Relaxed structures: amorphous SiO2/HfO2 with an oxide layer of 50% La and 50% V

Each slab has the added oxide between SiO2 below and HfO2 above. Learned potentials melted, quenched and relaxed it. DFT then relaxed only its middle, for up to 12 steps.

A slab (Hf24La4O112Si24V4), relaxed in r2SCAN:
168
Lattice="10.5 0 0 0 10.5 0 0 0 30" pbc="T T F"
O 4.05 3.231 5.35
O 6.595 4.036 5.423
O 1.349 4.02 5.602
O 7.47 6.649 5.613
O 6.12 1.372 5.76
O 3.249 5.728 5.833
O 5.039 7.69 5.768
Si 5.555 2.891 5.935
O 9.084 4.483 6.021
O 6.96 9.418 5.97
Si 2.902 4.169 6.082
Si 7.578 5.099 6.187
Si 6.583 7.89 6.249
O 8.576 0.774 6.441
Si 0.034 3.964 6.587
Si 3.808 7.034 6.597
Si 7.029 0.372 6.696
O 2.605 8.134 6.707
O 0.534 10.145 6.939
O 0.008 2.388 6.975
Si 9.966 0.881 7.251
O 5.448 2.96 7.541
Si 1.488 8.949 7.592
O 2.979 3.756 7.674
O 6.995 5.216 7.722
O 0.316 5.029 7.778
O 6.71 7.757 7.874
O 4.504 6.445 7.971
O 0.514 7.755 8.148
O 6.599 0.377 8.32
Si 6.077 6.374 8.441
Si 4.164 3.02 8.498
O 2.411 9.719 8.678
O 9.461 0.794 8.781
Si 0.559 6.25 8.789
O 3.743 1.508 8.906
Si 2.531 0.641 9.508
O 1.225 1.636 9.468
O 1.991 6.294 9.604
Si 6.36 10.296 9.841
O 4.783 3.572 9.901
O 9.871 6.1 9.851
O 6.012 6.486 10.042
O 5.208 9.099 10.03
Si 10.27 1.236 10.116
O 5.953 1.146 10.637
O 7.634 9.58 10.626
Si 5.228 7.675 10.853
O 9.544 2.397 10.98
Si 5.711 2.723 10.96
O 2.692 0.29 11.077
O 7.15 3.456 11.084
Si 2.143 7.003 11.077
O 0.036 10.476 11.072
O 1.605 8.492 11.219
O 3.783 7.11 11.376
Si 9.907 6.155 11.468
O 8.924 7.41 11.781
Si 1.432 9.995 11.797
Si 8.571 3.358 11.867
Si 7.827 8.58 11.905
O 9.255 4.806 12.02
O 0.985 6.205 11.955
O 6.272 7.901 12.138
O 4.929 2.773 12.367
O 8.179 9.32 13.272
O 1.337 10.251 13.337
O 8.321 2.866 13.399
V 4.685 3.186 14.056
O 4.378 4.791 14.219
O 7.233 5.14 14.43
La 5.786 6.829 14.499
O 3.506 2.229 14.728
Si 7.617 3.608 14.701
Si 8.548 8.96 14.84
O 6.177 2.782 14.957
O 3.553 7.343 15.037
O 9.656 7.81 15.11
La 1.209 1.01 15.219
O 9.197 10.401 15.348
O 3.157 10.033 15.372
O 7.131 8.5 15.515
O 0.712 3.381 15.614
O 8.538 3.467 16.021
V 3.188 8.525 16.154
O 10.201 5.428 16.747
La 4.558 0.877 16.78
V 10.154 3.728 16.796
O 7.322 1.07 16.911
Hf 10.14 7.429 17.038
O 1.589 8.371 16.996
V 8.853 0.435 17.084
O 2.429 1.562 17.136
O 10.062 1.609 17.136
O 4.568 8.786 17.099
O 9.13 9.079 17.47
O 0.522 3.623 18.507
La 6.911 8.655 18.453
O 8.518 6.69 18.649
O 5.806 6.624 18.724
O 5.754 0.33 18.785
O 5.831 3.457 18.855
O 8.369 3.494 18.93
O 0.584 6.996 18.877
O 3.196 10.409 18.949
O 8.483 0.337 18.955
O 3.014 3.536 19.035
O 3.068 6.9 18.998
O 0.706 10.386 18.975
Hf 1.886 1.641 19.082
Hf 7.042 5.149 19.293
Hf 1.866 5.229 19.326
Hf 1.875 8.716 19.302
Hf 7.06 1.835 19.354
Hf 9.731 3.473 20.433
Hf 4.543 6.946 20.409
Hf 9.634 7.014 20.43
O 5.57 8.701 20.412
O 0.354 1.819 20.499
Hf 4.456 3.456 20.478
Hf 9.792 10.418 20.472
Hf 4.537 10.466 20.473
O 0.376 5.183 20.656
O 0.427 8.657 20.738
O 3.099 1.693 20.84
O 5.651 1.767 20.82
O 5.642 5.176 20.774
O 8.42 8.709 20.775
O 3.097 5.22 20.936
O 8.325 5.282 20.896
O 3.115 8.722 20.923
O 8.346 1.797 20.959
O 4.252 3.479 22.578
O 9.501 3.48 22.573
O 4.249 6.977 22.572
O 9.499 6.978 22.567
O 4.254 10.482 22.578
O 9.503 10.483 22.571
O 1.721 3.48 22.772
O 6.97 3.477 22.771
O 1.718 6.98 22.761
O 6.969 6.979 22.761
O 1.724 10.482 22.772
O 6.971 10.478 22.768
Hf 8.085 5.229 23.05
Hf 8.085 8.728 23.048
Hf 2.838 1.731 23.062
Hf 8.087 1.728 23.055
Hf 2.835 5.231 23.056
Hf 2.835 8.729 23.054
Hf 0.246 3.479 24.161
Hf 5.499 3.478 24.164
Hf 0.246 6.979 24.153
Hf 5.498 6.976 24.156
Hf 0.249 10.478 24.159
Hf 5.5 10.476 24.163
O 4.201 1.732 24.542
O 9.45 1.731 24.533
O 4.199 5.232 24.534
O 9.448 5.234 24.529
O 4.201 8.727 24.528
O 9.45 8.73 24.523
O 1.392 1.73 24.586
O 6.644 1.726 24.582
O 1.391 5.232 24.58
O 6.643 5.23 24.578
O 1.393 8.726 24.578
O 6.645 8.725 24.578

A slab (Hf24La4O112Si24V4), relaxed in r2SCAN:
168
Lattice="10.5 0 0 0 10.5 0 0 0 30" pbc="T T F"
O 5.556 5.339 5.438
O 2.915 6.08 5.465
O 3.831 10.454 5.478
O 4.749 7.971 5.559
O 6.627 9.704 5.582
O 1.243 9.675 5.713
Si 4.431 6.442 5.944
O 7.293 3.114 5.991
O 9.223 9.119 5.981
Si 5.069 9.499 6.018
O 1.045 4.351 6.099
O 0.517 7.113 6.097
Si 2.395 0.167 6.276
O 1.891 1.73 6.331
O 9.864 2.401 6.402
Si 6.113 4.17 6.437
Si 1.555 5.878 6.355
Si 0.204 8.68 6.489
Si 7.862 9.688 6.659
Si 0.844 2.901 6.835
O 4.822 3.277 6.909
Si 8.362 2.306 6.968
O 8.015 0.734 7.147
O 4.457 6.346 7.558
O 5.171 9.845 7.617
O 6.718 4.893 7.776
O 2.683 10.059 7.763
O 1.917 5.953 7.936
O 7.599 8.615 7.874
O 0.293 8.938 8.096
O 8.348 3.036 8.439
O 0.941 3.118 8.449
Si 4.509 2.993 8.489
Si 3.371 5.82 8.621
Si 4.021 10.445 8.598
O 3.85 1.557 8.688
Si 7.117 3.914 9.019
O 3.652 4.265 9.038
O 5.863 2.934 9.338
Si 7.634 8.563 9.513
Si 0.214 8.953 9.737
O 3.334 6.768 9.883
Si 0.865 3.563 10.02
O 7.093 7.126 9.986
O 9.138 8.83 10.051
O 4.082 9.876 10.085
O 6.645 9.611 10.23
O 0.83 10.358 10.304
O 7.402 4.663 10.379
O 9.855 3.431 10.514
O 0.982 7.702 10.49
O 1.502 5.011 10.589
O 1.751 2.399 10.805
Si 2.064 6.582 10.897
Si 6.937 6.011 11.136
Si 5.314 9.715 11.156
O 7.7 1.89 11.425
Si 1.07 0.992 11.454
O 5.367 5.899 11.631
Si 9.099 2.628 11.74
O 5.484 0.53 12.039
O 10.17 1.46 12.103
La 3.698 3.787 12.112
O 4.937 8.439 12.063
O 2.926 6.572 12.296
O 7.933 6.217 12.357
O 2.075 0.612 12.648
Si 6.511 1.701 12.576
O 5.601 3.039 12.56
Si 4.557 6.98 12.668
O 8.841 3.713 12.867
O 0.343 9.122 13.301
Si 8.665 5.23 13.448
O 10.078 5.795 13.9
O 7.095 1.393 14.018
V 1.389 10.074 14.017
O 3.073 4.143 14.166
O 4.971 6.683 14.15
O 7.711 5.042 14.741
O 2.695 9.092 14.744
O 0.615 0.351 15.308
O 10.016 2.853 15.666
O 2.732 1.896 15.782
V 3.008 3.561 15.772
La 7.897 2.159 16.005
La 10.01 5.465 16.143
La 6.209 6.008 16.178
V 2.453 8.534 16.401
O 1.109 7.619 16.511
O 1.603 4.037 16.591
Hf 0.78 1.901 16.737
O 4.332 4.024 16.789
O 3.788 7.543 16.879
O 8.167 7.062 16.972
O 8.082 4.118 17.164
O 9.445 0.666 17.437
O 2.413 9.845 17.583
O 2.393 2.146 18.516
O 10.446 2.714 18.513
O 7.562 9.486 18.535
O 5.158 5.743 18.629
O 10.247 5.794 18.608
O 4.925 2.034 18.718
O 7.804 1.916 18.781
O 2.573 5.609 18.784
Hf 8.748 7.413 18.833
O 9.984 9.124 18.814
O 4.706 9.192 18.824
V 8.743 0.191 18.942
Hf 3.652 3.875 18.927
Hf 3.771 7.258 18.94
Hf 3.587 0.456 18.967
Hf 8.728 3.823 19.056
O 7.87 5.626 19.202
O 2.076 7.698 20
Hf 0.973 2.254 20.178
Hf 0.977 5.699 20.158
O 2.024 0.322 20.256
Hf 6.262 2.036 20.26
Hf 6.278 5.647 20.328
O 7.291 7.6 20.32
Hf 0.77 9.167 20.296
Hf 6.155 9.225 20.262
O 2.122 3.867 20.405
O 9.94 0.527 20.473
O 7.274 3.748 20.534
O 7.352 0.33 20.559
O 4.776 3.966 20.617
O 4.746 0.438 20.724
O 10.093 3.962 20.702
O 4.796 7.345 20.717
O 10.103 7.376 20.725
O 0.66 2.169 22.357
O 5.91 2.17 22.355
O 0.661 5.67 22.359
O 5.911 5.671 22.356
O 0.664 9.164 22.361
O 5.912 9.167 22.357
O 8.633 2.168 22.549
O 3.383 2.178 22.55
O 3.382 5.68 22.552
O 8.634 5.672 22.553
O 3.383 9.175 22.552
O 8.635 9.169 22.552
Hf 4.498 0.425 22.838
Hf 9.749 0.42 22.839
Hf 4.498 3.928 22.838
Hf 9.748 3.921 22.839
Hf 4.501 7.426 22.841
Hf 9.752 7.421 22.844
Hf 1.913 2.176 23.941
Hf 7.161 2.169 23.939
Hf 1.913 5.676 23.944
Hf 7.163 5.67 23.942
Hf 1.916 9.174 23.945
Hf 7.164 9.169 23.942
O 0.617 0.426 24.314
O 5.866 0.424 24.313
O 0.617 3.926 24.314
O 5.867 3.924 24.313
O 0.622 7.42 24.32
O 5.871 7.421 24.315
O 3.059 0.427 24.363
O 8.308 0.419 24.363
O 3.059 3.927 24.365
O 8.308 3.918 24.362
O 3.065 7.428 24.371
O 8.313 7.421 24.369

A slab (Hf24La4O112Si24V4), relaxed in r2SCAN:
168
Lattice="10.5 0 0 0 10.5 0 0 0 30" pbc="T T F"
O 7.792 6.409 5.434
O 9.318 0.576 5.548
O 5.131 6.697 5.542
O 4.4 3.028 5.624
O 6.5 4.325 5.587
O 0.735 9.336 5.572
O 9.634 3.344 5.718
O 1.735 3.892 5.809
O 2.828 7.731 5.831
O 7.236 1.981 5.873
O 10.344 5.91 5.925
Si 6.416 5.857 6.009
Si 8.843 1.992 6.208
Si 5.953 2.95 6.189
O 9.013 8.357 6.188
Si 0.259 4.372 6.329
Si 9.833 9.723 6.284
Si 9.035 6.769 6.39
Si 2.049 9.017 6.429
Si 3.193 3.701 6.537
O 2.794 10.474 6.537
Si 3.943 6.858 6.645
O 3.531 5.275 7.019
O 6.294 5.914 7.638
O 3.059 2.506 7.66
O 9.304 1.963 7.777
O 5.747 2.725 7.778
Si 2.815 0.906 7.889
O 4.352 7.884 7.881
O 1.593 8.544 7.912
O 9.842 10.011 7.884
O 0.318 4.396 7.956
O 8.743 6.346 7.962
Si 10.226 0.905 8.611
O 1.346 0.961 8.58
Si 7.461 5.685 8.74
O 3.918 0.04 8.775
O 7.516 4.09 9.057
Si 4.214 8.951 9.145
Si 6.338 3.016 9.215
Si 1.471 7.987 9.44
Si 0.679 4.83 9.459
O 0.977 6.431 9.48
O 6.95 1.753 10.009
O 2.979 8.303 10.019
O 5.606 9.093 9.969
O 9.9 1.318 10.137
O 5.107 3.599 10.075
O 2.022 4.141 10.086
O 7.056 6.327 10.169
O 0.376 8.824 10.274
O 9.969 4.12 10.363
O 8.248 9.03 10.57
Si 9.962 2.628 11.098
Si 6.734 9.18 11.136
Si 9.669 8.765 11.36
Si 7.147 1.665 11.623
Si 4.998 3.742 11.674
Si 2.045 3.806 11.687
Si 6.575 6.31 11.733
O 0.874 2.68 11.917
O 9.592 7.227 11.931
O 6.768 0.117 11.969
O 8.613 2.344 12.028
O 5.306 5.309 12.003
O 3.521 3.295 12.143
O 6.386 7.889 12.099
O 6.086 2.705 12.35
O 1.838 5.222 12.456
O 9.882 9.759 12.582
O 7.684 5.661 12.73
Si 9.022 6.459 13.226
O 9.994 5.266 13.781
V 1.287 5.816 14.033
O 1.106 7.436 14.069
O 0.839 3.089 14.518
O 8.685 7.435 14.484
O 4.812 7.052 14.795
La 10.195 9.657 14.786
O 4.947 9.938 14.909
O 8.461 1.045 15.127
La 8.564 3.472 15.188
O 2.385 5.394 15.21
O 1.236 0.752 15.71
V 4.726 8.469 15.687
V 1.212 2.403 15.936
O 7.139 5.703 15.88
La 4.664 5.091 16.091
La 6.658 0.5 16.224
O 9.649 5.595 16.328
V 8.489 6.712 16.274
O 6.469 2.894 16.482
O 2.727 3.082 16.638
O 3.25 8.377 16.588
O 6.226 8.494 16.649
O 9.489 8.314 16.651
O 10.165 2.887 16.761
O 4.704 4.142 18.305
O 4.709 6.761 18.3
O 8.092 6.842 18.26
O 1.119 9.528 18.341
O 4.739 1.567 18.407
O 8.08 1.565 18.406
O 8.138 4.111 18.424
O 1.14 6.992 18.435
O 8.046 9.407 18.498
O 1.178 1.931 18.605
Hf 3.09 2.799 18.625
Hf 6.429 2.981 18.643
Hf 2.829 8.332 18.584
Hf 9.923 8.339 18.641
O 4.661 9.364 18.57
Hf 9.73 2.834 18.727
Hf 6.359 8.247 18.756
O 2.692 4.496 19.704
O 10.128 4.5 19.818
Hf 4.632 5.579 19.887
Hf 8.152 5.576 19.878
Hf 4.655 0.285 20.021
Hf 8.091 0.279 20.02
Hf 1.144 0.365 19.955
Hf 1.161 5.794 20.002
O 6.38 4.474 20.123
O 2.831 9.73 20.166
O 9.908 9.746 20.169
O 6.38 9.668 20.328
O 2.993 1.74 20.422
O 6.408 1.744 20.399
O 9.82 1.733 20.437
O 6.423 6.948 20.366
O 2.961 7.001 20.371
O 9.82 7.004 20.363
O 1.149 0.596 22.085
O 4.646 0.597 22.085
O 8.147 0.598 22.086
O 1.149 5.848 22.077
O 4.65 5.849 22.076
O 8.151 5.849 22.078
O 1.149 3.123 22.275
O 4.646 3.123 22.272
O 8.148 3.125 22.274
O 1.149 8.375 22.274
O 4.654 8.376 22.273
O 8.152 8.378 22.271
Hf 2.897 2.006 22.567
Hf 6.396 2.009 22.564
Hf 9.897 2.008 22.566
Hf 2.901 7.26 22.557
Hf 6.402 7.26 22.558
Hf 9.899 7.26 22.56
Hf 1.15 4.596 23.662
Hf 4.648 4.596 23.66
Hf 8.149 4.597 23.662
Hf 1.149 9.843 23.668
Hf 4.652 9.844 23.667
Hf 8.151 9.844 23.668
O 2.897 0.637 24.043
O 6.394 0.641 24.04
O 9.901 0.639 24.04
O 2.898 5.889 24.029
O 6.399 5.892 24.032
O 9.902 5.89 24.034
O 2.899 3.447 24.091
O 9.898 3.449 24.089
O 6.397 3.451 24.086
O 2.902 8.694 24.087
O 6.404 8.697 24.089
O 9.897 8.695 24.092

A slab (Hf24La4O112Si24V4), relaxed in r2SCAN:
168
Lattice="10.5 0 0 0 10.5 0 0 0 30" pbc="T T F"
O 3.676 7.601 5.338
O 3.082 10.198 5.471
O 2.122 2.226 5.634
O 2.661 4.949 5.628
O 5.307 5.463 5.553
O 0.123 4.007 5.83
O 5.762 9.239 5.845
Si 3.829 6.07 5.935
Si 4.127 9.036 6.017
O 0.396 0.261 6.062
O 7.866 4.524 6.087
O 7.292 7.121 6.078
O 8.358 9.813 6.141
Si 1.979 0.696 6.21
O 8.884 2.026 6.188
Si 1.704 3.715 6.191
Si 6.698 5.622 6.434
Si 9.169 3.607 6.512
Si 7.172 8.71 6.51
Si 9.377 0.523 6.64
O 3.804 6.419 7.518
O 4.008 9.13 7.633
O 2.336 0.606 7.805
O 1.901 3.538 7.794
O 6.119 5.39 7.986
O 9.402 3.874 8.097
O 7.287 8.563 8.144
O 9.405 0.626 8.267
O 8.967 6.445 8.381
Si 3.455 10.267 8.629
Si 4.685 5.792 8.709
Si 9.754 5.168 9.002
O 0.86 5.498 9.054
Si 8.414 7.812 9.055
O 4.608 0.813 9.152
Si 2.088 4.381 9.188
O 3.703 4.613 9.191
O 9.645 8.792 9.373
Si 9.423 10.371 9.694
O 4.838 6.831 9.926
O 3.134 9.797 10.171
O 7.994 0.084 10.447
O 7.611 7.421 10.387
O 9.325 4.907 10.554
O 0.083 0.294 10.728
Si 4.36 0.31 10.675
O 1.937 3.877 10.757
O 5.568 9.992 11.361
O 3.949 1.582 11.535
Si 4.467 6.689 11.497
O 4.108 5.137 11.81
Si 7.114 10.269 11.766
Si 7.319 7.418 11.96
O 3.204 7.596 11.979
Si 2.67 4.432 12.128
Si 8.851 4.803 12.1
O 7.719 3.605 12.213
Si 0.153 0.676 12.306
O 5.771 7.141 12.325
O 9.6 1.863 12.543
O 7.629 8.918 12.518
O 8.172 6.215 12.582
O 1.635 1.107 12.657
O 7.129 1.022 12.777
Si 3.114 1.674 12.916
O 1.823 5.589 12.89
Si 8.127 2.277 13.07
O 2.92 3.256 13.208
O 9.852 4.518 13.324
Si 2.358 7.068 13.29
O 10.255 10.017 13.377
O 1.171 7.992 13.785
O 3.866 0.816 14.018
O 3.551 7.04 14.435
O 8.089 2.557 14.663
V 0.478 9.36 14.887
La 4.516 9.586 15.205
La 9.018 4.677 15.346
O 8.496 7.097 15.265
O 1.918 10.09 15.269
O 5.849 7.174 15.804
O 6.951 9.586 15.771
O 10.004 10.376 15.975
O 4.742 4.387 16.066
V 7.362 7.92 16.139
O 5.253 1.488 16.157
Hf 4.031 6.34 16.202
O 0.391 7.931 16.194
O 2.117 5.766 16.448
La 7.93 1.164 16.634
La 1.303 1.32 16.941
O 3.514 8.247 16.938
V 4.951 2.901 16.969
O 9.952 2.886 16.966
V 0.892 6.695 17.203
O 3.124 2.807 17.383
O 6.736 3.201 17.366
O 10.094 5.591 17.373
O 7.67 7.764 17.812
O 1.914 10.284 18.637
O 1.466 7.428 18.677
O 7.802 10.347 18.712
Hf 10.079 3.829 18.797
O 4.985 2.28 18.905
O 4.952 7.433 18.88
O 4.889 9.986 18.912
O 4.788 4.722 18.997
O 1.47 4.789 19.022
O 8.261 4.878 19.001
Hf 3.219 8.653 18.979
O 1.004 2.271 19.245
Hf 6.524 8.752 19.211
O 8.648 2.394 19.386
Hf 3.072 3.483 19.37
Hf 6.725 3.463 19.431
Hf 1.498 0.661 20.425
Hf 8.275 0.729 20.451
Hf 4.873 0.84 20.46
Hf 4.875 6.115 20.463
Hf 1.315 6.194 20.509
O 10.085 7.22 20.521
Hf 8.483 6.117 20.579
O 3.095 7.264 20.557
O 6.809 7.271 20.559
O 3.149 1.965 20.683
O 6.587 1.958 20.795
O 10.129 4.657 20.912
O 3.151 9.922 20.904
O 10.131 10.449 20.858
O 3.157 4.761 21
O 6.567 4.761 20.996
O 6.602 9.928 20.955
O 1.378 0.641 22.612
O 4.878 0.644 22.606
O 8.369 0.643 22.608
O 1.38 5.893 22.616
O 4.882 5.896 22.618
O 8.371 5.894 22.62
O 1.383 3.364 22.805
O 4.879 3.367 22.81
O 8.378 3.367 22.808
O 1.381 8.614 22.808
O 4.884 8.613 22.811
O 8.38 8.613 22.808
Hf 3.131 4.48 23.099
Hf 6.629 4.484 23.102
Hf 10.131 4.481 23.097
Hf 3.133 9.728 23.092
Hf 6.631 9.73 23.092
Hf 10.13 9.729 23.093
Hf 1.38 1.891 24.195
Hf 4.879 1.89 24.195
Hf 8.377 1.893 24.194
Hf 1.382 7.144 24.2
Hf 4.883 7.143 24.204
Hf 8.38 7.144 24.204
O 3.132 0.594 24.565
O 6.625 0.597 24.566
O 10.123 0.596 24.564
O 3.128 3.036 24.624
O 6.629 3.039 24.624
O 10.131 3.037 24.617
O 3.131 5.846 24.574
O 6.628 5.847 24.582
O 10.132 5.847 24.571
O 3.131 8.288 24.622
O 6.633 8.292 24.626
O 10.131 8.289 24.622

A slab (Hf24La4O112Si24V4), relaxed in r2SCAN:
168
Lattice="10.5 0 0 0 10.5 0 0 0 30" pbc="T T F"
O 2.317 4.683 5.295
O 4.77 3.497 5.489
O 10.159 4.002 5.458
O 4.715 6.122 5.566
O 7.372 3.883 5.847
Si 3.841 4.795 5.888
O 1.594 2.268 6.069
Si 1.159 3.825 6.084
O 6.919 7.622 6.099
O 6.469 1.469 6.321
O 2.811 0.039 6.441
Si 6.066 3.047 6.372
Si 8.874 3.632 6.409
O 8.157 9.908 6.442
Si 5.41 7.195 6.576
O 4.389 8.449 6.644
O 8.982 2.022 6.703
O 9.612 7.793 6.856
Si 7.846 0.887 6.998
Si 8.081 8.376 6.983
Si 2.26 1.358 7.218
Si 3.17 9.232 7.335
O 3.602 4.779 7.487
O 1.856 8.238 7.501
O 1.033 4.197 7.67
O 8.996 4.578 7.732
O 5.712 3.369 7.944
O 3.384 2.216 8.03
Si 0.318 7.854 7.977
O 5.585 6.609 8.091
O 1.217 0.791 8.32
Si 4.162 3.597 8.429
O 7.567 8.204 8.543
O 7.768 0.681 8.584
Si 10.361 4.846 8.584
O 3.718 9.927 8.711
O 0.245 6.421 8.75
O 10.392 9.069 8.953
Si 6.716 6.971 9.216
Si 0.454 10.493 9.474
O 7.59 5.672 9.696
O 7.944 2.944 9.929
Si 8.273 1.359 9.967
O 4.021 4.055 9.95
O 10.484 4.182 10.01
O 9.864 0.998 10.07
Si 3.213 9.887 10.292
O 5.953 7.522 10.513
O 1.584 10.012 10.56
Si 7.628 4.357 10.693
O 3.476 8.384 10.895
O 3.766 0.694 11.082
O 7.634 0.674 11.282
O 6.212 4.269 11.409
Si 4.622 4.375 11.43
Si 10.361 4.391 11.616
Si 4.725 7.507 11.553
O 8.753 4.524 11.846
O 4.243 5.946 11.81
O 9.211 9.056 11.898
O 0.433 2.939 12.144
O 0.602 5.673 12.182
O 4.155 3.093 12.322
Si 3.8 1.511 12.514
La 0.516 7.882 12.514
Si 8.393 10.307 12.458
O 5.154 8.445 12.775
O 9.539 0.836 13.144
O 4.831 0.61 13.392
O 2.398 1.59 13.381
V 0.435 1.827 13.498
O 7.217 9.964 13.522
Si 5.617 9.688 13.727
O 6.723 5.877 14.113
O 1.912 8.504 14.331
O 0.054 2.865 14.671
O 9.884 8.81 14.65
O 1.017 0.524 15.014
O 5.316 9.216 15.205
V 0.829 9.332 15.323
O 2.919 3.838 15.494
V 7.172 5.494 15.605
Hf 2.646 1.936 15.706
O 8.83 5.979 15.942
O 7.234 3.788 15.97
O 3.71 6.603 16.221
O 4.273 1.593 16.583
O 6.34 6.507 16.82
Hf 4.751 8.168 16.799
La 9.614 3.76 16.857
La 8.629 8.237 16.95
Hf 3.019 5.022 17.026
O 0.482 9.076 17.03
O 1.313 2.258 17.141
O 0.994 5.414 17.355
O 3.175 9.154 17.384
O 6.537 9.168 17.572
La 6.083 2.411 17.733
O 8.501 1.738 17.769
O 4.839 4.542 18.153
O 7.646 4.263 18.708
Hf 1.726 9.088 18.746
O 7.964 7.072 18.779
O 2.573 7.138 18.911
O 5.267 7.674 18.939
O 2.447 4.051 18.957
Hf 6.303 5.806 18.971
O 2.646 0.5 19.056
Hf 1.369 2.143 19.128
O 8.309 9.93 19.059
Si 8.848 0.968 19.175
O 10.374 3.632 19.236
O 5.806 0.402 19.267
O 0.082 7.766 19.338
O 10.463 0.748 19.371
Hf 1.033 5.768 19.361
V 6.411 9.312 19.368
O 4.922 2.433 20.237
O 8.262 1.991 20.369
Hf 8.736 4.005 20.386
Hf 4.011 0.611 20.498
Hf 3.778 4.028 20.466
O 4.917 5.692 20.545
Hf 8.921 7.398 20.461
Hf 3.81 7.478 20.505
O 9.989 5.656 20.66
O 4.871 9.251 20.677
O 2.315 9.008 20.791
O 2.405 2.24 20.93
O 7.497 5.673 20.884
O 7.328 8.749 20.87
O 2.329 5.657 20.97
O 3.481 0.38 22.551
O 8.732 0.373 22.559
O 3.479 3.882 22.556
O 8.729 3.879 22.559
O 3.474 7.389 22.554
O 8.726 7.378 22.558
O 0.955 0.381 22.746
O 0.953 3.882 22.747
O 0.95 7.383 22.747
O 6.201 7.38 22.75
O 6.206 0.38 22.752
O 6.206 3.88 22.753
Hf 2.071 2.131 23.037
Hf 7.321 2.129 23.045
Hf 2.067 5.634 23.038
Hf 7.318 5.632 23.044
Hf 2.07 9.132 23.035
Hf 7.319 9.13 23.043
Hf 4.734 0.379 24.137
Hf 9.989 0.377 24.139
Hf 4.734 3.879 24.14
Hf 9.986 3.879 24.14
Hf 4.731 7.382 24.138
Hf 9.984 7.38 24.14
O 3.442 2.133 24.508
O 8.695 2.132 24.515
O 3.439 5.636 24.509
O 8.692 5.632 24.513
O 3.441 9.136 24.509
O 8.692 9.129 24.516
O 0.635 2.129 24.56
O 5.882 2.129 24.566
O 0.632 5.631 24.563
O 5.879 5.631 24.566
O 0.634 9.13 24.562
O 5.882 9.128 24.565
